Relaxed surfaces of Hg5O4S5 (P1)

Miller indices refer to the conventional cell with roughly a = 7.1 Å, b = 7.5 Å, c = 11.4 Å, alpha = 107.4°, beta = 97.4°, gamma = 104.0°. A slab's termination, or an adsorbate's site, needn't be the most stable one. Unless it was free, the lattice is the bulk crystal's, which may come from another functional.

A (010) slab (20 Hg, 16 O and 20 S atoms), relaxed in r2SCAN+rVV10 with the first 17 atoms held:
56
Lattice="7.1201 0 0 1.4692 11.3542 0 0 0 26.7366" pbc="T T F"
O 1.237 4.509 10.749
S 6.254 2.315 11.46
O 5.782 9.753 11.589
S 3.365 7.636 11.743
Hg 4.337 1.122 12.144
Hg 1.809 5.822 12.711
S 6.477 6.443 12.736
S 2.208 0.343 12.846
Hg 1.835 9.15 12.763
S 3.102 4.127 13.891
Hg 6.077 4.401 13.913
S 7.46 10.528 14.007
Hg 5.62 9.002 14.326
Hg 1.478 2.182 14.435
S 3.72 7.837 15.066
S 6.235 2.357 15.185
O 7.671 7.572 15.499
S 4.965 1.908 7.012
S 2.301 7.722 7.108
Hg 7.58 6.417 7.636
Hg 6.609 0.418 7.811
Hg 3.14 0.765 7.966
S 5.47 5.495 8.217
O 2.459 4.806 8.673
S 2.863 10.726 8.719
O 1.44 2.666 9.171
Hg 5.588 3.206 9.267
Hg 2.839 7.684 9.408
O 5.804 8.549 9.467
O 6.329 10.93 9.539
S 2.14 3.866 9.748
S 6.433 9.617 10.272
O 3.371 3.398 10.444
Hg 5.93 6.129 10.469
O 7.883 9.319 10.457
Hg 0.95 0.733 10.763
Hg 3.429 5.071 16.055
O 7.035 5.325 16.125
Hg 8.181 10.158 16.245
O 3.079 1.993 16.291
O 3.6 11.123 16.506
S 7.514 6.646 16.648
O 4.463 0.148 17.106
S 3.104 0.722 17.084
O 1.714 6.422 17.302
Hg 6.12 3.368 17.405
Hg 3.961 8.237 17.407
O 6.556 7.181 17.624
S 4.319 4.914 18.317
O 2.708 1.069 18.493
S 1.45 9.825 18.582
Hg 2.398 3.673 18.857
Hg 0.324 0.747 19.067
Hg 6.331 9.372 19.188
S 7.362 3.037 19.635
S 4.227 8.635 19.731

A (010) slab (40 Hg, 32 O and 40 S atoms), relaxed in r2SCAN+rVV10 with the first 42 atoms held:
112
Lattice="7.1201 0 0 2.9384 22.7084 0 0 0 27.8038" pbc="T T F"
S 6.254 2.315 11.46
S 7.723 13.67 11.46
O 5.782 9.753 11.589
O 7.251 21.107 11.589
S 3.365 7.636 11.743
S 4.834 18.99 11.743
Hg 4.337 1.122 12.144
Hg 5.806 12.476 12.144
Hg 1.809 5.822 12.711
S 6.477 6.443 12.736
Hg 3.278 17.176 12.711
S 7.946 17.797 12.736
S 2.208 0.343 12.846
Hg 1.835 9.15 12.763
S 3.677 11.697 12.846
Hg 3.304 20.505 12.763
S 3.102 4.127 13.891
Hg 6.077 4.401 13.913
S 4.571 15.481 13.891
Hg 7.546 15.755 13.913
S 7.46 10.528 14.007
S 8.929 21.883 14.007
Hg 5.62 9.002 14.326
Hg 7.089 20.356 14.326
Hg 1.478 2.182 14.435
Hg 2.947 13.536 14.435
S 3.72 7.837 15.066
S 5.189 19.191 15.066
S 6.235 2.357 15.185
S 7.704 13.711 15.185
O 7.671 7.572 15.499
O 9.14 18.926 15.499
Hg 3.49 4.994 16.078
O 7.3 5.241 16.092
Hg 4.959 16.348 16.078
O 8.769 16.595 16.092
O 2.962 2.016 16.325
Hg 8.156 10.297 16.274
O 3.923 10.994 16.307
O 4.432 13.37 16.325
Hg 9.625 21.652 16.274
O 5.392 22.348 16.307
S 4.917 1.881 7.016
S 2.334 7.796 7.124
S 4.161 18.733 7.087
Hg 2.306 17.417 7.559
Hg 7.645 6.434 7.652
Hg 6.587 0.414 7.8
Hg 3.098 0.706 7.953
S 7.207 16.739 8.073
S 5.53 5.474 8.207
S 2.36 11.518 8.333
O 3.527 15.316 8.48
O 2.448 4.756 8.616
Hg 4.587 11.211 8.685
S 4.279 22.022 8.704
O 1.52 2.582 9.161
Hg 5.557 3.168 9.253
Hg 2.861 7.776 9.404
Hg 4.425 18.944 9.406
O 5.737 8.513 9.487
O 6.47 10.835 9.496
Hg 7.381 14.824 9.464
O 7.191 19.909 9.458
O 7.797 22.261 9.53
S 2.145 3.84 9.716
S 3.904 15.306 9.899
O 5.085 16.164 10.171
S 6.448 9.513 10.298
O 4.224 13.922 10.342
S 7.882 20.955 10.266
Hg 7.476 17.661 10.382
O 9.312 20.584 10.42
O 3.379 3.458 10.457
Hg 5.95 6.037 10.478
O 7.86 9.148 10.493
O 1.182 4.459 10.671
Hg 2.496 12.026 10.69
O 2.744 15.842 10.699
Hg 0.953 0.713 10.758
S 7.611 6.61 16.629
S 9.066 17.969 16.62
S 3.197 0.71 17.03
S 4.631 12.064 17.044
O 4.637 0.417 17.08
O 6.075 11.764 17.167
O 1.817 6.519 17.301
O 3.239 17.899 17.348
Hg 5.643 19.9 17.272
Hg 6.226 3.33 17.424
Hg 4.005 8.183 17.401
Hg 7.68 14.687 17.408
O 7.978 18.368 17.549
O 6.583 7.019 17.601
S 4.353 4.819 18.33
S 5.792 16.228 18.347
O 2.683 0.865 18.423
O 4.082 12.248 18.425
S 2.823 21.076 18.544
S 1.521 9.794 18.553
Hg 2.457 3.511 18.84
Hg 3.834 15.039 18.915
Hg 0.254 0.6 19.094
Hg 1.747 12.07 19.096
Hg 6.423 9.219 19.165
S 7.417 2.906 19.639
S 6.18 20.294 19.592
S 4.313 8.523 19.731
S 8.802 14.354 19.668
Hg 8.072 18.862 19.969
Hg 4.378 18.846 20.163
S 2.629 17.541 20.958

A (010) slab (30 Hg, 24 O and 30 S atoms), relaxed in r2SCAN+rVV10 with the first 36 atoms held:
84
Lattice="7.1201 0 0 1.4692 11.3542 0 0 0 33.5573" pbc="T T F"
Hg 1.809 5.822 12.711
S 6.477 6.443 12.736
S 2.208 0.343 12.846
Hg 1.835 9.15 12.763
S 3.102 4.127 13.891
Hg 6.077 4.401 13.913
S 7.46 10.528 14.007
Hg 5.62 9.002 14.326
Hg 1.478 2.182 14.435
S 3.72 7.837 15.066
S 6.235 2.357 15.185
O 7.671 7.572 15.499
Hg 3.49 4.994 16.078
O 7.3 5.241 16.092
O 2.962 2.016 16.325
Hg 8.156 10.297 16.274
O 3.923 10.994 16.307
S 7.615 6.605 16.615
S 3.108 0.723 17.075
O 4.563 0.421 17.239
O 1.796 6.545 17.327
Hg 4.118 8.392 17.313
Hg 6.468 3.192 17.464
O 6.542 7.006 17.569
S 4.439 4.812 18.281
O 2.498 0.896 18.409
S 1.55 10.133 18.563
Hg 2.522 3.618 18.965
Hg 7.113 8.319 19.532
Hg 5.67 0.293 19.584
S 4.661 8.94 19.556
S 0.393 2.84 19.667
S 1.286 6.624 20.711
Hg 4.261 6.898 20.734
S 4.175 1.671 20.827
Hg 2.335 0.144 21.147
S 5.069 2.033 6.82
S 2.049 8.001 7.011
Hg 7.32 6.707 7.558
Hg 6.743 0.605 7.694
Hg 3.233 1.001 7.896
S 5.244 5.764 8.226
O 0.922 3.091 8.71
O 2.331 5.072 8.811
S 2.975 11.014 8.751
Hg 5.514 3.384 9.029
Hg 2.63 7.855 9.288
O 6.4 10.995 9.279
S 1.882 3.881 9.537
O 6.217 8.571 9.487
O 3.042 2.973 9.85
S 6.593 9.818 10.181
Hg 5.853 6.212 10.48
O 8.054 9.778 10.522
Hg 0.766 0.88 10.847
O 1.214 4.271 10.81
S 6.056 2.497 11.312
O 5.804 9.997 11.41
S 3.263 7.634 11.582
Hg 4.164 1.267 11.926
Hg 6.827 4.68 21.312
S 4.448 4.835 21.978
S 1.878 10.423 21.971
O 5.835 10.14 22.343
Hg 1.61 7.672 22.84
O 5.216 7.876 22.939
Hg 4.9 1.315 23.07
O 1.336 4.506 23.111
O 0.324 2.313 23.325
S 5.689 9.189 23.478
S 1.313 3.241 23.916
O 2.658 2.634 23.96
O 7.016 8.969 24.12
Hg 4.242 5.889 24.173
Hg 2.18 10.795 24.308
O 4.737 9.708 24.47
S 2.501 7.456 25.114
O 0.906 3.609 25.314
S 5.32 1.01 25.409
Hg 7.682 6.237 25.636
Hg 5.631 3.295 25.87
Hg 3.095 0.548 26.057
S 5.531 5.587 26.408
S 2.462 11.18 26.63

A (010) slab (60 Hg, 48 O and 60 S atoms), relaxed in r2SCAN+rVV10 with the first 66 atoms held:
168
Lattice="7.1201 0 0 2.9384 22.7084 0 0 0 34.6245" pbc="T T F"
S 3.102 4.127 13.891
Hg 6.077 4.401 13.913
S 4.571 15.481 13.891
Hg 7.546 15.755 13.913
S 7.46 10.528 14.007
S 8.929 21.883 14.007
Hg 5.62 9.002 14.326
Hg 7.089 20.356 14.326
Hg 1.478 2.182 14.435
Hg 2.947 13.536 14.435
S 3.72 7.837 15.066
S 5.189 19.191 15.066
S 6.235 2.357 15.185
S 7.704 13.711 15.185
O 7.671 7.572 15.499
O 9.14 18.926 15.499
Hg 3.49 4.994 16.078
O 7.3 5.241 16.092
Hg 4.959 16.348 16.078
O 8.769 16.595 16.092
O 2.962 2.016 16.325
Hg 8.156 10.297 16.274
O 3.923 10.994 16.307
O 4.432 13.37 16.325
Hg 9.625 21.652 16.274
O 5.392 22.348 16.307
S 7.615 6.605 16.615
S 9.084 17.959 16.615
S 3.108 0.723 17.075
S 4.577 12.078 17.075
O 4.563 0.421 17.239
O 6.032 11.775 17.239
O 1.796 6.545 17.327
Hg 4.118 8.392 17.313
O 3.265 17.899 17.327
Hg 5.587 19.747 17.313
Hg 6.468 3.192 17.464
Hg 7.937 14.546 17.464
O 6.542 7.006 17.569
O 8.011 18.36 17.569
S 4.439 4.812 18.281
S 5.908 16.166 18.281
O 2.498 0.896 18.409
O 3.967 12.25 18.409
S 1.55 10.133 18.563
S 3.019 21.487 18.563
Hg 2.522 3.618 18.965
Hg 3.991 14.973 18.965
Hg 7.113 8.319 19.532
Hg 8.582 19.673 19.532
Hg 5.67 0.293 19.584
S 4.661 8.94 19.556
Hg 7.14 11.647 19.584
S 6.131 20.294 19.556
S 0.393 2.84 19.667
S 1.862 14.194 19.667
S 1.286 6.624 20.711
Hg 4.261 6.898 20.734
S 2.756 17.978 20.711
Hg 5.73 18.252 20.734
S 4.175 1.671 20.827
S 5.644 13.025 20.827
Hg 2.335 0.144 21.147
Hg 3.804 11.498 21.147
Hg 6.783 4.679 21.256
Hg 8.252 16.033 21.256
S 4.965 1.874 7.001
S 2.196 7.895 7.042
S 4.216 18.694 7.129
Hg 7.521 6.536 7.64
Hg 2.45 17.263 7.633
Hg 6.647 0.43 7.82
Hg 3.148 0.711 7.972
S 7.402 16.415 8.132
S 5.433 5.563 8.279
S 2.423 11.694 8.408
O 3.998 15.368 8.519
O 2.336 4.763 8.568
Hg 4.684 11.419 8.562
S 4.328 22.045 8.766
O 6.632 10.892 9.082
O 1.542 2.556 9.205
Hg 5.554 3.231 9.202
Hg 2.759 7.929 9.304
O 6.075 8.528 9.381
Hg 4.469 18.984 9.435
O 7.855 22.154 9.362
O 7.223 19.811 9.456
S 2.114 3.86 9.692
Hg 7.695 14.604 9.666
S 4.189 15.202 9.962
S 6.597 9.713 10.078
S 7.898 20.91 10.204
O 4.504 13.774 10.268
Hg 7.491 17.531 10.345
O 3.378 3.572 10.429
O 9.317 20.546 10.443
Hg 5.93 6.131 10.539
O 7.994 9.517 10.505
O 5.281 16.053 10.494
O 1.137 4.456 10.66
O 2.919 15.593 10.679
Hg 2.616 11.81 10.802
Hg 0.965 0.682 10.867
O 5.738 10.085 11.209
S 6.2 2.289 11.392
O 7.214 21.187 11.477
S 3.375 7.692 11.601
S 7.82 13.479 11.723
S 4.837 19.004 11.778
Hg 4.264 1.15 12.067
Hg 5.707 12.568 12.198
Hg 1.955 5.787 12.521
Hg 3.316 17.123 12.589
S 7.996 17.79 12.678
S 6.584 6.46 12.78
Hg 3.313 20.486 12.805
Hg 1.922 9.108 12.893
S 2.255 0.297 12.971
S 3.691 11.591 13.008
S 4.411 4.826 21.916
S 1.888 10.388 21.947
S 5.865 16.174 21.94
S 3.362 21.759 21.98
O 5.814 10.095 22.339
O 7.272 21.377 22.315
Hg 1.583 7.581 22.882
O 5.241 7.812 22.94
Hg 3.071 19.001 22.859
O 6.891 19.069 22.952
Hg 4.838 1.222 23.088
Hg 6.385 12.608 23.055
O 2.717 15.869 23.113
O 0.897 2.114 23.242
O 1.123 4.526 23.217
O 1.864 13.605 23.323
S 5.689 9.133 23.471
S 7.201 20.439 23.458
S 2.781 14.602 23.917
O 2.965 3.142 24.029
S 1.495 3.272 23.958
O 4.168 14.098 23.969
O 7.023 8.946 24.111
Hg 4.202 5.729 24.189
Hg 5.7 17.132 24.174
O 8.505 20.39 24.167
Hg 3.886 22.456 24.189
Hg 2.192 10.721 24.288
O 6.138 20.874 24.397
O 4.729 9.635 24.466
S 2.463 7.311 25.142
S 3.928 18.741 25.135
O 0.945 3.38 25.337
O 2.339 14.941 25.313
S 5.263 0.78 25.359
S 6.806 12.266 25.385
Hg 7.649 6.049 25.626
Hg 9.07 17.565 25.677
Hg 5.57 3.045 25.846
Hg 7.077 14.553 25.854
Hg 4.583 11.8 26.039
S 5.509 5.347 26.377
S 6.92 16.839 26.408
S 1.502 0.06 26.523
S 2.474 11.102 26.612
Hg 6.33 21.318 26.842
Hg 9.769 21.293 27.059
S 8.006 19.981 27.806
